Relaxed structures from a DFT study of Pb at the Σ5 (210)[001] symmetric tilt grain boundary in fcc Al

They can include metastable forms and reference structures, such as a clean host or a free molecule. Learned potentials proposed many of the starting structures, and made any amorphous part.

A periodic cell (255 Al and 1 Pb atoms), relaxed in r2SCAN:
256
Lattice="15.9786 0 0 0 15.9786 0 0 0 15.9786" pbc="T T T"
Al 3.994 0 0.001
Al 7.994 0 0
Pb 11.983 0 0.001
Al 15.973 0 0.001
Al 1.998 1.998 0.001
Al 5.989 1.998 0.001
Al 9.896 2.087 0.001
Al 14.069 2.087 0.002
Al 0.029 4.025 0.001
Al 3.994 3.996 0.001
Al 7.958 4.026 0.001
Al 11.983 3.99 0.002
Al 2.006 6.002 0.001
Al 5.981 6.002 0.001
Al 9.985 5.995 0.002
Al 13.981 5.995 0.002
Al 0.001 7.989 0.001
Al 3.994 7.99 0.001
Al 7.987 7.99 0
Al 11.983 7.99 0.001
Al 2.006 9.977 0
Al 5.981 9.977 0
Al 9.985 9.984 -0.001
Al 13.981 9.984 -0.001
Al 0.029 11.954 0.001
Al 3.994 11.984 0
Al 7.958 11.954 0
Al 11.983 11.99 -0.001
Al 9.897 13.892 -0.001
Al 14.069 13.893 0
Al 1.998 13.981 0
Al 5.989 13.981 0
Al 1.998 0.001 1.999
Al 5.989 0.001 1.998
Al 0.022 2.014 2.015
Al 3.994 1.998 1.999
Al 7.966 2.014 2.015
Al 2.005 4.002 2.003
Al 5.982 4.002 2.003
Al 9.971 4.019 2.016
Al 13.996 4.019 2.016
Al 0.005 6.002 2.004
Al 3.994 5.996 2.001
Al 7.982 6.002 2.003
Al 11.983 5.995 2.001
Al 2.001 7.989 2.001
Al 5.987 7.989 2.001
Al 9.985 7.99 2
Al 13.982 7.99 2
Al 0.006 9.977 2.002
Al 3.994 9.984 2
Al 7.982 9.977 2.002
Al 11.983 9.985 1.999
Al 2.006 11.978 2.001
Al 5.982 11.978 2.001
Al 9.971 11.96 2.013
Al 13.996 11.96 2.013
Al 0.023 13.966 2.013
Al 3.994 13.98 1.999
Al 7.965 13.967 2.013
Al 9.897 0.001 2.087
Al 14.069 0 2.087
Al 11.984 2.087 2.087
Al 11.983 13.893 2.087
Al 0.029 0 4.026
Al 3.994 0.001 3.996
Al 7.958 0 4.026
Al 11.983 0.002 3.99
Al 2.005 2.002 4.003
Al 5.982 2.002 4.003
Al 9.971 2.015 4.019
Al 13.996 2.015 4.019
Al 0.006 4.004 4.004
Al 3.994 4 4.001
Al 7.981 4.004 4.004
Al 11.983 4.026 4.026
Al 1.999 5.995 4
Al 5.989 5.995 3.999
Al 9.981 6.002 4.003
Al 13.985 6.002 4.003
Al 0.004 7.989 4
Al 3.994 7.989 3.998
Al 7.984 7.989 4
Al 11.983 7.989 3.997
Al 2 9.984 3.998
Al 5.988 9.984 3.998
Al 9.983 9.977 4.003
Al 13.984 9.977 4.003
Al 0.006 11.977 4.003
Al 3.994 11.981 3.998
Al 7.982 11.977 4.002
Al 11.983 11.953 4.027
Al 2.006 13.978 4.002
Al 5.982 13.978 4.002
Al 9.971 13.966 4.019
Al 13.996 13.966 4.02
Al 2.006 0.001 6.003
Al 5.981 0.001 6.003
Al 9.985 0.002 5.995
Al 13.981 0.002 5.995
Al 0.005 2.003 6.002
Al 3.994 2.001 5.996
Al 7.982 2.003 6.002
Al 11.983 2 5.996
Al 1.999 3.999 5.995
Al 5.989 3.999 5.995
Al 9.981 4.003 6.002
Al 13.985 4.003 6.003
Al 0.001 5.995 5.996
Al 3.994 5.994 5.995
Al 7.986 5.995 5.995
Al 11.983 6.002 6.002
Al 1.998 7.989 5.995
Al 5.989 7.989 5.995
Al 9.983 7.99 5.996
Al 13.983 7.989 5.996
Al 0.002 9.984 5.995
Al 3.994 9.985 5.995
Al 7.986 9.985 5.995
Al 11.983 9.976 6.003
Al 2 11.981 5.996
Al 5.988 11.981 5.996
Al 9.983 11.977 6.002
Al 13.984 11.977 6.002
Al 0.006 13.977 6.003
Al 3.994 13.979 5.996
Al 7.982 13.977 6.002
Al 11.983 13.98 5.994
Al 0 0 7.99
Al 3.994 0 7.99
Al 7.987 0 7.99
Al 11.983 0 7.99
Al 2 2.001 7.99
Al 5.987 2.001 7.989
Al 9.985 2 7.99
Al 13.981 2 7.99
Al 0.003 4 7.99
Al 3.994 3.998 7.989
Al 7.984 4 7.989
Al 11.983 3.997 7.989
Al 1.998 5.994 7.99
Al 5.989 5.994 7.99
Al 9.983 5.996 7.99
Al 13.983 5.996 7.99
Al 0 7.989 7.99
Al 3.994 7.989 7.99
Al 7.987 7.99 7.99
Al 11.983 7.99 7.99
Al 1.998 9.985 7.99
Al 5.989 9.985 7.99
Al 9.983 9.983 7.99
Al 13.983 9.983 7.99
Al 0.003 11.979 7.99
Al 3.994 11.981 7.991
Al 7.984 11.979 7.99
Al 11.983 11.982 7.99
Al 2.001 13.978 7.99
Al 5.987 13.978 7.99
Al 9.985 13.979 7.99
Al 13.981 13.979 7.99
Al 2.006 0 9.977
Al 5.981 0 9.977
Al 9.985 -0.001 9.985
Al 13.98 -0.001 9.985
Al 0.006 2.001 9.978
Al 3.994 2 9.984
Al 7.981 2.002 9.977
Al 11.983 1.999 9.986
Al 1.999 3.998 9.984
Al 5.988 3.998 9.984
Al 9.983 4.002 9.978
Al 13.983 4.002 9.978
Al 0.001 5.995 9.985
Al 3.994 5.994 9.985
Al 7.986 5.995 9.985
Al 11.983 6.003 9.977
Al 1.998 7.99 9.985
Al 5.989 7.99 9.985
Al 9.983 7.99 9.983
Al 13.983 7.989 9.984
Al 0.001 9.984 9.984
Al 3.994 9.985 9.985
Al 7.986 9.984 9.984
Al 11.983 9.978 9.978
Al 1.999 11.98 9.985
Al 5.989 11.98 9.984
Al 9.981 11.976 9.977
Al 13.985 11.976 9.977
Al 0.005 13.976 9.978
Al 3.994 13.978 9.984
Al 7.982 13.976 9.977
Al 11.983 13.979 9.984
Al 0.029 0 11.954
Al 3.994 -0.001 11.984
Al 7.958 0 11.954
Al 11.983 -0.001 11.99
Al 2.005 2.001 11.978
Al 5.982 2.001 11.978
Al 9.97 2.013 11.96
Al 13.995 2.013 11.961
Al 0.005 4.002 11.977
Al 3.994 3.998 11.981
Al 7.982 4.002 11.977
Al 11.983 4.027 11.953
Al 1.999 5.995 11.981
Al 5.988 5.995 11.982
Al 9.982 6.002 11.977
Al 13.983 6.002 11.977
Al 0.003 7.99 11.98
Al 3.994 7.99 11.982
Al 7.984 7.99 11.979
Al 11.983 7.99 11.983
Al 1.999 9.984 11.98
Al 5.989 9.984 11.98
Al 9.981 9.977 11.976
Al 13.985 9.977 11.976
Al 0.006 11.975 11.976
Al 3.994 11.979 11.979
Al 7.981 11.975 11.975
Al 11.983 11.953 11.954
Al 2.005 13.977 11.977
Al 5.982 13.977 11.977
Al 9.971 13.963 11.961
Al 13.995 13.964 11.961
Al 9.897 -0.001 13.892
Al 14.069 -0.001 13.893
Al 11.983 2.086 13.893
Al 11.983 13.893 13.893
Al 1.998 -0.001 13.981
Al 5.989 -0.001 13.981
Al 0.023 2.013 13.967
Al 3.994 1.998 13.981
Al 7.964 2.012 13.967
Al 2.005 4.001 13.978
Al 5.982 4.001 13.979
Al 9.97 4.019 13.966
Al 13.995 4.019 13.966
Al 0.006 6.002 13.978
Al 3.994 5.995 13.98
Al 7.981 6.002 13.978
Al 11.983 5.994 13.98
Al 2 7.99 13.979
Al 5.987 7.99 13.978
Al 9.984 7.989 13.979
Al 13.981 7.989 13.98
Al 0.005 9.977 13.976
Al 3.994 9.983 13.978
Al 7.982 9.977 13.976
Al 11.983 9.984 13.979
Al 2.005 11.976 13.977
Al 5.982 11.977 13.977
Al 9.971 11.96 13.964
Al 13.995 11.961 13.964
Al 0.022 13.965 13.965
Al 3.994 13.98 13.981
Al 7.966 13.965 13.965

A periodic cell (256 Al and 1 Pb atoms), relaxed in r2SCAN:
257
Lattice="15.9786 0 0 0 15.9786 0 0 0 15.9786" pbc="T T T"
Al 9.986 13.999 -0.001
Al 0.076 11.977 0.075
Al 3.918 11.977 0.075
Al 9.986 0.022 1.999
Pb 1.997 0.08 1.999
Al 6.057 0.106 1.999
Al 13.915 0.106 1.999
Al 8.016 2.037 1.998
Al 11.956 2.037 1.998
Al 4.094 2.126 1.998
Al 15.878 2.126 1.998
Al 1.997 4.016 1.999
Al 6.03 4.048 1.997
Al 9.986 4.009 1.998
Al 13.942 4.048 1.997
Al 3.998 6.015 1.998
Al 8.032 5.993 1.998
Al 11.941 5.993 1.998
Al 15.974 6.015 1.998
Al 6.084 7.917 1.996
Al 13.889 7.917 1.996
Al 1.997 8.035 1.995
Al 9.986 8.002 1.996
Al 4.295 9.838 1.994
Al 15.678 9.838 1.994
Al 8.002 9.986 1.996
Al 11.97 9.986 1.996
Al 1.997 10.794 2
Al 6.052 11.973 1.997
Al 9.986 12.004 1.996
Al 13.921 11.973 1.997
Al 1.997 13.15 1.999
Al 7.988 14.01 1.998
Al 11.984 14.01 1.998
Al 4.351 14.069 1.997
Al 15.621 14.069 1.996
Al 0.077 11.98 3.917
Al 3.917 11.98 3.917
Al 8.003 0.027 4.006
Al 11.969 0.027 4.006
Al 9.986 2.019 4.004
Al 6.024 2.05 4.02
Al 13.948 2.05 4.02
Al 4.011 4.041 4.016
Al 8.007 4.017 4.009
Al 11.966 4.017 4.009
Al 15.961 4.041 4.016
Al 1.997 6.014 3.998
Al 6.016 6.002 4.012
Al 9.986 6.011 4.008
Al 13.957 6.002 4.012
Al 4.029 7.963 4.029
Al 8.009 8.001 4.01
Al 11.963 8.001 4.01
Al 15.944 7.963 4.029
Al 6.032 9.997 4.04
Al 9.986 10.002 3.997
Al 13.94 9.997 4.04
Al 8.01 11.999 4.001
Al 11.962 11.999 4.001
Al 9.986 14.007 3.996
Al 4.099 0.053 4.104
Al 15.873 0.053 4.104
Al 1.997 2.126 4.094
Al 6.047 13.987 4.056
Al 13.925 13.987 4.056
Al 1.997 9.836 4.297
Al 1.997 14.071 4.355
Al 6.031 0.03 6.034
Al 9.986 0.021 6.003
Al 13.941 0.03 6.034
Al 8.003 2.023 6.006
Al 11.97 2.023 6.006
Al 4.016 2.05 6.026
Al 15.956 2.05 6.026
Al 1.997 4.049 6.03
Al 6.009 4.021 6.011
Al 9.986 4.019 6.004
Al 13.964 4.021 6.011
Al 4.01 6.001 6.017
Al 7.996 6.012 6.004
Al 11.976 6.012 6.004
Al 15.963 6.001 6.017
Al 6.009 7.998 6.01
Al 9.986 8.008 6.005
Al 13.963 7.998 6.01
Al 4.04 9.998 6.033
Al 8.004 10.004 6.008
Al 11.969 10.004 6.008
Al 15.933 9.998 6.033
Al 5.99 11.995 5.99
Al 9.986 12.002 5.999
Al 13.983 11.995 5.99
Al 8.01 13.998 6.012
Al 11.962 13.998 6.012
Al 15.917 13.986 6.05
Al 1.997 0.11 6.058
Al 1.997 7.916 6.086
Al 1.997 11.975 6.052
Al 4.055 13.986 6.05
Al 4.006 0.028 8.005
Al 8.002 0.021 8.005
Al 11.97 0.021 8.005
Al 15.967 0.028 8.005
Al 1.997 2.04 8.019
Al 6.004 2.023 8.004
Al 9.986 2.021 7.999
Al 13.968 2.023 8.004
Al 4.006 4.019 8.008
Al 7.995 4.018 7.997
Al 11.977 4.018 7.997
Al 15.967 4.019 8.008
Al 1.997 5.991 8.031
Al 6.002 6.012 7.998
Al 9.986 6.011 7.997
Al 13.97 6.012 7.998
Al 4.008 8 8.008
Al 7.998 8.005 7.998
Al 11.975 8.005 7.998
Al 15.964 8 8.008
Al 1.997 9.987 8.001
Al 6.008 10.003 8.003
Al 9.986 10.007 7.996
Al 13.965 10.003 8.003
Al 4 11.998 8.012
Al 7.993 12 7.992
Al 11.98 12 7.992
Al 15.973 11.998 8.012
Al 1.997 14.012 7.99
Al 6.012 13.996 8.011
Al 9.986 13.998 7.999
Al 13.961 13.996 8.011
Al 1.997 0.023 9.987
Al 6.003 0.019 9.988
Al 9.986 0.02 9.989
Al 13.97 0.019 9.988
Al 4.004 2.018 9.987
Al 7.997 2.018 9.987
Al 11.976 2.018 9.987
Al 15.969 2.018 9.987
Al 1.997 4.01 9.986
Al 6.002 4.016 9.986
Al 9.986 4.014 9.986
Al 13.97 4.016 9.986
Al 4.007 6.009 9.987
Al 7.995 6.01 9.986
Al 11.977 6.01 9.986
Al 15.966 6.009 9.987
Al 1.997 8.003 9.986
Al 6.004 8.006 9.986
Al 9.986 8.005 9.984
Al 13.968 8.006 9.986
Al 3.998 9.998 9.986
Al 7.998 10.004 9.986
Al 11.975 10.004 9.986
Al 15.975 9.999 9.986
Al 1.997 12.003 9.987
Al 6.001 11.999 9.987
Al 9.986 11.999 9.987
Al 13.971 11.999 9.987
Al -0.001 14.002 9.987
Al 3.995 14.002 9.987
Al 8 13.995 9.988
Al 11.972 13.995 9.988
Al 1.997 5.994 11.941
Al 4.004 0.023 11.97
Al 8.004 0.019 11.97
Al 11.969 0.019 11.97
Al 15.968 0.023 11.97
Al 1.997 2.039 11.958
Al 6.004 2.018 11.97
Al 9.986 2.016 11.978
Al 13.968 2.018 11.97
Al 4.004 4.016 11.965
Al 7.995 4.012 11.976
Al 11.977 4.012 11.976
Al 15.968 4.016 11.965
Al 6.002 6.009 11.975
Al 9.986 6.008 11.975
Al 13.97 6.009 11.975
Al 4.009 7.999 11.963
Al 7.996 8.004 11.974
Al 11.976 8.004 11.974
Al 15.963 8 11.963
Al 1.997 9.986 11.969
Al 6.007 10.001 11.969
Al 9.986 10.002 11.975
Al 13.965 10.001 11.969
Al 4.001 11.992 11.961
Al 7.992 11.998 11.981
Al 11.98 11.998 11.981
Al 15.971 11.992 11.961
Al 1.997 14.008 11.984
Al 6.011 13.994 11.963
Al 9.986 13.993 11.974
Al 13.961 13.994 11.963
Al 6.03 0.027 13.943
Al 13.942 0.027 13.943
Al 1.997 0.103 13.914
Al 4.017 2.047 13.948
Al 15.956 2.047 13.948
Al 1.997 4.05 13.941
Al 1.997 7.916 13.891
Al 4.041 9.995 13.938
Al 15.932 9.995 13.938
Al 1.997 11.97 13.921
Al 4.054 13.982 13.926
Al 15.919 13.982 13.926
Al 9.986 0.015 13.972
Al 8.001 2.017 13.969
Al 11.972 2.017 13.969
Al 6.008 4.018 13.964
Al 9.986 4.012 13.972
Al 13.965 4.018 13.964
Al 4.008 6.001 13.956
Al 7.999 6.009 13.97
Al 11.974 6.009 13.97
Al 15.965 6.001 13.956
Al 6.01 7.997 13.959
Al 9.986 8.005 13.967
Al 13.962 7.997 13.959
Al 8.004 10 13.963
Al 11.968 10 13.963
Al 5.991 11.989 13.981
Al 9.986 11.996 13.972
Al 13.982 11.989 13.981
Al 8.009 13.992 13.96
Al 11.964 13.992 13.96
Al 1.997 14.071 15.625
Al 1.997 9.842 15.675
Al 4.099 0.048 15.873
Al 15.873 0.048 15.873
Al 1.997 2.128 15.881
Al 4.028 7.961 15.939
Al 15.944 7.961 15.939
Al 6.031 9.995 15.93
Al 13.941 9.995 15.93
Al 6.046 13.983 15.916
Al 13.926 13.983 15.916
Al 8.003 0.023 15.969
Al 11.97 0.023 15.969
Al 6.026 2.046 15.956
Al 9.986 2.015 15.97
Al 13.946 2.046 15.956
Al 4.011 4.042 15.96
Al 8.007 4.017 15.967
Al 11.966 4.017 15.967
Al 15.961 4.042 15.96
Al 1.997 6.014 15.973
Al 6.016 5.999 15.962
Al 9.986 6.007 15.966
Al 13.956 5.999 15.962
Al 8.009 8 15.962
Al 11.964 8 15.962
Al 9.986 9.996 15.973
Al 8.011 11.993 15.97
Al 11.962 11.993 15.97

A periodic cell (159 Al and 1 Pb atoms), relaxed in r2SCAN with the first 25 atoms held:
160
Lattice="9.9866 4.4662 0 0 8.9323 0 0 0 29.5646" pbc="T T T"
Al 1.997 0.936 0
Al 0 5.402 0
Al 3.995 5.402 0
Al 7.989 5.402 0
Al 5.992 9.868 0
Al 1.997 3.582 1.27
Al 5.992 3.583 1.27
Al 0 8.049 1.27
Al 3.995 8.049 1.27
Al 7.989 8.049 1.27
Al 0 1.785 1.966
Al 1.997 6.252 1.966
Al 5.992 6.252 1.966
Al 3.995 10.718 1.966
Al 7.989 10.718 1.966
Al 0 1.785 27.598
Al 1.997 6.252 27.598
Al 5.992 6.252 27.598
Al 3.995 10.718 27.598
Al 7.989 10.718 27.598
Al 1.997 3.582 28.295
Al 5.992 3.583 28.295
Al 0 8.049 28.295
Al 3.995 8.049 28.295
Al 7.989 8.049 28.295
Al 0.001 4.486 2.893
Al 3.996 4.487 2.892
Al 7.991 4.486 2.894
Al 1.997 8.953 2.893
Al 5.992 8.952 2.892
Al 1.996 2.664 3.834
Al 3.993 7.131 3.833
Al 7.989 7.129 3.834
Al 5.99 11.597 3.833
Al 9.986 11.597 3.834
Al 1.994 5.357 4.683
Al 5.989 5.357 4.684
Al 9.984 5.357 4.687
Al 3.992 9.824 4.684
Al 7.987 9.823 4.684
Al 0 3.568 5.581
Al 3.995 3.569 5.578
Al 1.996 8.036 5.58
Al 5.992 8.035 5.579
Al 7.99 12.502 5.58
Al 1.998 1.768 6.476
Al 0.001 6.235 6.471
Al 3.994 6.234 6.472
Al 7.992 6.234 6.476
Al 5.994 10.7 6.47
Al 1.998 4.446 7.36
Al 5.995 4.444 7.363
Al 0.002 8.911 7.372
Al 3.995 8.909 7.365
Al 7.993 8.911 7.361
Al 0.002 2.652 8.266
Al 3.998 2.653 8.254
Al 1.997 7.125 8.258
Al 5.994 7.119 8.255
Al 7.994 11.59 8.257
Al 0.004 5.328 9.14
Al 3.997 5.32 9.141
Al 5.996 9.787 9.14
Al 7.997 5.32 9.16
Al 1.998 9.786 9.159
Al 2.006 3.536 10.028
Al 5.998 3.533 10.039
Al 3.999 7.999 10.038
Al 7.991 8.001 10.029
Al 0.007 7.996 10.064
Al 0.004 1.753 10.931
Al 2.014 6.226 10.899
Al 5.988 6.221 10.894
Al 4.008 10.688 10.895
Al 7.983 10.693 10.9
Al 0.002 4.434 11.789
Al 4.016 4.423 11.821
Al 5.974 8.89 11.823
Al 7.98 4.387 11.854
Al 2.011 8.852 11.855
Al 2.053 2.631 12.69
Al 7.936 7.097 12.691
Al 0.002 7.047 12.796
Al 4.029 7.132 12.781
Al 5.961 11.597 12.779
Al 0.004 0.723 13.49
Al 2.095 5.348 13.487
Al 5.997 5.316 13.508
Al 4 9.783 13.509
Al 7.902 9.815 13.486
Pb 0.007 3.475 14.785
Al 3.991 3.494 14.786
Al 2.027 7.948 14.786
Al 6.009 7.957 14.785
Al 7.972 12.409 14.786
Al 9.981 5.203 16.085
Al 5.986 5.332 16.068
Al 2.087 5.365 16.089
Al 3.99 9.802 16.068
Al 7.896 9.826 16.087
Al 5.963 2.683 16.799
Al 0.002 7.065 16.784
Al 4.03 7.152 16.799
Al 2.057 2.655 16.892
Al 7.936 7.117 16.887
Al 7.976 4.411 17.726
Al 2.009 8.877 17.724
Al 4.015 4.446 17.759
Al 0.001 4.456 17.786
Al 5.973 8.914 17.756
Al 0 1.776 18.641
Al 2.009 6.249 18.675
Al 5.984 6.243 18.681
Al 4.005 10.71 18.681
Al 7.979 10.714 18.672
Al 2.004 3.556 19.548
Al 5.994 3.551 19.538
Al 0.003 8.017 19.511
Al 3.995 8.018 19.538
Al 7.99 8.021 19.547
Al 0.004 5.344 20.43
Al 3.996 5.337 20.431
Al 7.996 5.336 20.411
Al 1.998 9.803 20.413
Al 5.997 9.803 20.431
Al 0.003 2.666 21.305
Al 3.998 2.667 21.318
Al 1.996 7.138 21.313
Al 5.994 7.133 21.317
Al 7.993 11.603 21.313
Al 1.997 4.455 22.211
Al 5.994 4.453 22.208
Al 0.001 8.921 22.198
Al 3.993 8.921 22.206
Al 7.991 8.921 22.21
Al 1.996 1.773 23.096
Al 3.993 6.242 23.101
Al 7.989 6.238 23.095
Al 5.992 10.707 23.101
Al 9.985 10.708 23.101
Al 3.993 3.573 23.992
Al 7.987 3.573 23.99
Al 1.994 8.039 23.991
Al 5.99 8.039 23.993
Al 9.985 8.037 23.99
Al 1.995 5.358 24.883
Al 5.991 5.358 24.883
Al 9.984 5.357 24.88
Al 3.992 9.825 24.882
Al 7.987 9.824 24.882
Al 1.997 2.661 25.734
Al -0.001 7.129 25.734
Al 3.994 7.127 25.735
Al 7.99 7.128 25.735
Al 5.992 11.595 25.735
Al 3.994 4.483 26.671
Al 7.988 4.483 26.67
Al 1.996 8.95 26.671
Al 5.991 8.949 26.67
Al 9.984 8.949 26.67

A periodic cell (159 Al and 1 Pb atoms), relaxed in r2SCAN with the first 25 atoms held:
160
Lattice="9.9866 4.4662 0 0 8.9323 0 0 0 29.5646" pbc="T T T"
Al 1.997 0.936 0
Al 0 5.402 0
Al 3.995 5.402 0
Al 7.989 5.402 0
Al 5.992 9.868 0
Al 1.997 3.582 1.27
Al 5.992 3.583 1.27
Al 0 8.049 1.27
Al 3.995 8.049 1.27
Al 7.989 8.049 1.27
Al 0 1.785 1.966
Al 1.997 6.252 1.966
Al 5.992 6.252 1.966
Al 3.995 10.718 1.966
Al 7.989 10.718 1.966
Al 0 1.785 27.598
Al 1.997 6.252 27.598
Al 5.992 6.252 27.598
Al 3.995 10.718 27.598
Al 7.989 10.718 27.598
Al 1.997 3.582 28.295
Al 5.992 3.583 28.295
Al 0 8.049 28.295
Al 3.995 8.049 28.295
Al 7.989 8.049 28.295
Al 0.002 4.479 2.897
Al 3.995 4.479 2.895
Al 7.99 4.479 2.897
Al 1.999 8.947 2.895
Al 5.994 8.945 2.897
Al 1.996 2.651 3.838
Al 0.001 7.119 3.835
Al 3.994 7.119 3.834
Al 7.989 7.119 3.838
Al 5.99 11.586 3.837
Al 0 0.875 4.691
Al 1.996 5.34 4.69
Al 5.988 5.341 4.687
Al 3.992 9.807 4.69
Al 7.99 9.807 4.686
Al 0.004 3.547 5.587
Al 3.992 3.549 5.587
Al 1.999 8.016 5.584
Al 5.991 8.014 5.585
Al 7.992 12.482 5.585
Al 1.999 1.741 6.487
Al 0.004 6.208 6.477
Al 3.996 6.21 6.476
Al 7.995 6.211 6.477
Al 5.992 10.677 6.476
Al 1.999 4.415 7.382
Al 5.996 4.417 7.365
Al 0.01 8.884 7.377
Al 3.993 8.884 7.376
Al 7.99 8.883 7.365
Al 0.008 2.62 8.266
Al 3.994 2.621 8.266
Al 2.001 7.094 8.261
Al 5.996 7.09 8.264
Al 7.992 11.553 8.265
Al 8 5.285 9.149
Al 5.992 9.753 9.149
Al 0 5.288 9.151
Al 4.006 5.289 9.15
Al 2.004 9.753 9.196
Al 5.983 3.489 10.039
Al 8.014 7.953 10.04
Al 2.005 3.49 10.065
Al 0.005 7.955 10.055
Al 4.006 7.957 10.057
Al 2.005 6.173 10.893
Al 6.018 6.181 10.909
Al 9.98 6.17 10.937
Al 4.014 10.639 10.941
Al 7.976 10.649 10.908
Al 7.939 4.349 11.801
Al 6.055 8.818 11.802
Al 9.974 8.871 11.846
Al 4.016 4.403 11.85
Al 2.002 8.756 11.891
Al 4.076 7.047 12.763
Al 8.026 7.08 12.805
Al 9.923 11.507 12.765
Al 5.968 11.551 12.81
Pb 1.996 2.587 13.286
Al 9.837 5.112 13.515
Al 6.049 5.285 13.519
Al 2.013 5.499 13.513
Al 4.16 9.588 13.517
Al 7.952 9.752 13.52
Al 6.062 7.939 14.812
Al 2.01 8.028 14.809
Al 7.937 12.404 14.812
Al 4.19 3.666 14.955
Al 9.802 8.127 14.971
Al 9.966 5.423 16.05
Al 1.993 5.399 16.068
Al 6.034 5.412 16.093
Al 4.011 9.89 16.052
Al 7.947 9.877 16.095
Al 1.999 2.738 16.782
Al 4.007 7.198 16.774
Al 9.982 11.666 16.776
Al 6.009 2.728 16.854
Al 7.978 7.195 16.856
Al 3.998 4.51 17.732
Al 8.009 4.49 17.729
Al 1.999 8.969 17.689
Al 5.976 8.957 17.729
Al 9.985 8.979 17.735
Al 1.999 6.314 18.642
Al 0.012 1.839 18.656
Al 3.988 1.841 18.655
Al 5.983 6.3 18.673
Al 8 10.767 18.674
Al 2 3.611 19.511
Al 5.993 3.608 19.529
Al 0.012 8.073 19.512
Al 3.989 8.074 19.512
Al 7.992 8.074 19.532
Al 2.002 0.92 20.403
Al 0.01 5.388 20.416
Al 3.991 5.388 20.414
Al 7.996 5.384 20.408
Al 5.992 9.85 20.408
Al 0.003 2.711 21.301
Al 3.994 2.711 21.302
Al 2 7.18 21.3
Al 5.991 7.179 21.306
Al 7.993 11.646 21.307
Al 0.001 0.025 22.195
Al 1.998 4.489 22.196
Al 5.992 4.493 22.2
Al 3.994 8.958 22.194
Al 7.991 8.958 22.201
Al 1.997 1.804 23.088
Al 0.001 6.271 23.091
Al 3.992 6.271 23.09
Al 7.989 6.272 23.088
Al 5.991 10.738 23.088
Al 3.991 3.597 23.983
Al 7.987 3.598 23.985
Al 1.994 8.063 23.983
Al 5.989 8.065 23.985
Al 9.984 8.062 23.984
Al -0.001 0.911 24.874
Al 1.994 5.377 24.875
Al 5.989 5.379 24.877
Al 3.991 9.844 24.876
Al 7.987 9.844 24.877
Al 1.997 2.677 25.73
Al 0.001 7.142 25.732
Al 3.994 7.143 25.732
Al 7.991 7.143 25.73
Al 5.99 11.609 25.731
Al 3.993 4.49 26.667
Al 7.988 4.491 26.668
Al 1.996 8.957 26.668
Al 5.99 8.957 26.668
Al 9.985 8.956 26.668
